Relaxed structures: Cr(110) on LaAlO3(10−14) (rhombohedral perovskite structure)

The metal film is strained to fit the substrate, and the learned potential PET-MAD placed it. DFT then relaxed the substrate's upper half and the film's two nearest planes, with the rest of the film rigid.

The substrate's slab alone (8 Al, 8 La and 24 O atoms), relaxed in r2SCAN+rVV10:
40
Lattice="-3.0925 4.3695 0 -6.1739 -4.3695 0 0 0 28.4352" pbc="T T F"
O -7.125 -2.988 5.5
O -5.192 0.827 5.5
La -6.18 -1.087 6.442
La -3.085 1.086 6.442
O -1.564 -1.055 6.476
O -7.694 1.06 6.476
Al -6.291 -4.184 6.59
Al -6.043 2.012 6.59
O -3.945 -1.035 7.612
O -2.293 3.178 7.612
O -6.812 -3.35 8.087
O -5.43 1.244 8.087
Al -7.709 -2.17 9.183
La -1.53 -1.082 9.212
O -6.225 -0.996 9.175
Al -4.616 0.005 9.183
O -3.015 1.014 9.175
La -7.708 1.101 9.212
O -3.884 -1.201 10.459
O -2.43 3.291 10.459
O -6.884 -3.141 10.608
O -5.257 1.106 10.608
Al -6.154 -4.348 11.883
La -6.154 -1.075 11.854
O -1.58 -0.988 11.891
O -7.636 1.023 11.891
La -3.065 1.108 11.854
Al -6.152 2.197 11.883
O -3.957 -0.992 12.978
O -2.257 3.152 12.978
O -6.824 -3.308 13.454
O -5.395 1.218 13.454
Al -7.82 -1.987 14.474
Al -4.479 -0.16 14.474
La -1.511 -1.061 14.624
O -6.168 -1.034 14.587
La -7.682 1.111 14.623
O -3.032 1.081 14.588
O -3.645 -1.356 15.565
O -8.67 -0.802 15.565

The strained film alone (24 Cr atoms), relaxed in r2SCAN+rVV10:
24
Lattice="-3.0925 4.3695 0 -6.1739 -4.3695 0 0 0 28.4352" pbc="T T F"
Cr -7.236 -2.037 17.723
Cr -4.663 -1.309 17.723
Cr -2.089 -0.581 17.723
Cr -8.783 0.148 17.723
Cr -6.209 0.876 17.723
Cr -3.636 1.604 17.723
Cr -5.176 -2.765 19.765
Cr -6.722 -0.58 19.765
Cr -4.149 0.148 19.765
Cr -1.576 0.876 19.765
Cr -5.695 2.333 19.765
Cr -3.122 3.061 19.765
Cr -7.236 -2.037 21.821
Cr -4.663 -1.309 21.822
Cr -2.089 -0.58 21.821
Cr -8.782 0.148 21.822
Cr -6.209 0.876 21.821
Cr -3.635 1.604 21.822
Cr -5.176 -2.765 23.904
Cr -6.722 -0.58 23.904
Cr -4.149 0.148 23.904
Cr -1.576 0.876 23.904
Cr -5.695 2.333 23.904
Cr -3.122 3.061 23.904
